Relaxed structures: Im-3m Li(100) on Fm-3m Ac(111)

8 cells of Li(100) on 7 of Ac(111), with [010] along [1-21]; the film is strained by +0.8% and −0.3% in the plane and −0.3% along its normal. The learned potential PET-MAD placed the film on the substrate, for up to three pairs of terminations. DFT then relaxed up to 6 Å on each side of the interface, with the rest of the substrate held and the rest of the film rigid, and the same atoms of each slab alone.

The interface (Ac28Li56), relaxed in r2SCAN+rVV10:
84
Lattice="0 6.9286 0 -14.0008 -3.4643 0 0 0 35.84" pbc="T T F"
Ac -12.033 0.014 6.846
Ac -8.033 0.014 6.846
Ac -4.032 0.014 6.846
Ac -0.032 0.014 6.846
Ac -10.033 3.478 6.846
Ac -6.033 3.478 6.846
Ac -2.032 3.478 6.846
Ac -12.016 -2.311 9.939
Ac -10.016 1.153 9.939
Ac -6.016 1.153 9.939
Ac -2.015 1.153 9.939
Ac -8.016 4.617 9.939
Ac -4.016 4.617 9.939
Ac -0.015 4.617 9.939
Ac -13.986 -1.093 13.27
Ac -10.061 -1.124 13.297
Ac -6.045 -1.109 13.299
Ac -11.992 2.335 13.308
Ac -3.941 2.33 13.303
Ac -7.949 2.366 13.324
Ac -2.056 5.803 13.317
Ac -12.015 0.009 16.422
Ac -8.101 -0.004 16.504
Ac -4.113 0.011 16.501
Ac -0.02 0.019 16.484
Ac -9.91 3.454 16.52
Ac -5.851 3.465 16.466
Ac -1.906 3.496 16.481
Li -6.618 -1.63 19.3
Li -13.742 -1.503 19.324
Li -10.469 -1.517 19.311
Li -13.739 1.519 19.329
Li -10.449 1.523 19.33
Li -6.625 1.645 19.303
Li -3.314 1.877 19.32
Li -3.316 5.093 19.334
Li -8.535 3.478 20.593
Li -1.521 0.018 20.717
Li -12.066 3.475 20.797
Li -8.532 -0.007 20.881
Li -4.974 0.015 21.012
Li -5.01 3.474 21.031
Li -1.523 3.468 21.055
Li -12.076 -0.006 21.245
Li -13.818 -1.829 22.637
Li -10.222 -1.816 22.585
Li -3.231 1.696 22.642
Li -13.816 1.823 22.628
Li -10.224 1.806 22.58
Li -6.831 1.753 22.59
Li -6.825 5.173 22.595
Li -3.23 5.233 22.641
Li -12.02 -0.01 24.308
Li -8.519 -0.01 24.308
Li -5.019 -0.01 24.308
Li -1.519 -0.01 24.308
Li -12.02 3.455 24.308
Li -8.519 3.455 24.308
Li -5.019 3.455 24.308
Li -1.519 3.455 24.308
Li -13.77 -1.738 25.988
Li -10.27 -1.738 25.988
Li -13.77 1.727 25.988
Li -10.27 1.727 25.988
Li -6.77 1.727 25.988
Li -3.269 1.727 25.988
Li -6.77 5.191 25.988
Li -3.269 5.191 25.988
Li -12.018 0.002 27.656
Li -8.518 0.002 27.656
Li -5.018 0.002 27.656
Li -1.518 0.002 27.656
Li -12.018 3.466 27.656
Li -8.518 3.466 27.656
Li -5.018 3.466 27.656
Li -1.518 3.466 27.656
Li -13.769 -1.728 29.499
Li -10.268 -1.728 29.499
Li -13.769 1.736 29.499
Li -10.268 1.736 29.499
Li -6.768 1.736 29.499
Li -3.268 1.736 29.499
Li -6.768 5.2 29.499
Li -3.268 5.2 29.499

The strained slab of Im-3m Li(100) alone (Li56), relaxed in r2SCAN+rVV10:
56
Lattice="0 6.9286 0 -14.0008 -3.4643 0 0 0 24" pbc="T T F"
Li -13.701 -1.754 6.808
Li -10.201 -1.754 6.808
Li -13.701 1.71 6.808
Li -10.201 1.71 6.808
Li -6.701 1.71 6.808
Li -3.201 1.71 6.808
Li -6.701 5.175 6.808
Li -3.201 5.175 6.808
Li -11.951 -0.025 8.651
Li -8.451 -0.025 8.651
Li -4.951 -0.025 8.651
Li -1.451 -0.025 8.651
Li -11.951 3.44 8.651
Li -8.451 3.44 8.651
Li -4.951 3.44 8.651
Li -1.451 3.44 8.651
Li -13.702 -1.763 10.321
Li -10.202 -1.763 10.321
Li -13.702 1.701 10.321
Li -10.202 1.701 10.321
Li -6.702 1.701 10.321
Li -3.201 1.701 10.321
Li -6.702 5.165 10.321
Li -3.201 5.165 10.321
Li -11.952 -0.035 12.001
Li -8.452 -0.035 12.001
Li -4.952 -0.035 12.001
Li -1.451 -0.035 12.001
Li -11.952 3.429 12.001
Li -8.452 3.429 12.001
Li -4.952 3.429 12.001
Li -1.451 3.429 12.001
Li -13.702 -1.763 13.681
Li -10.202 -1.763 13.681
Li -13.702 1.701 13.681
Li -10.202 1.701 13.681
Li -6.702 1.701 13.681
Li -3.202 1.701 13.681
Li -6.702 5.165 13.681
Li -3.202 5.165 13.681
Li -11.951 -0.024 15.349
Li -8.45 -0.024 15.349
Li -4.95 -0.024 15.349
Li -1.45 -0.024 15.349
Li -11.951 3.441 15.349
Li -8.45 3.441 15.349
Li -4.95 3.441 15.349
Li -1.45 3.441 15.349
Li -13.701 -1.754 17.192
Li -10.201 -1.754 17.192
Li -13.701 1.711 17.192
Li -10.201 1.711 17.192
Li -6.7 1.711 17.192
Li -3.2 1.711 17.192
Li -6.7 5.175 17.192
Li -3.2 5.175 17.192
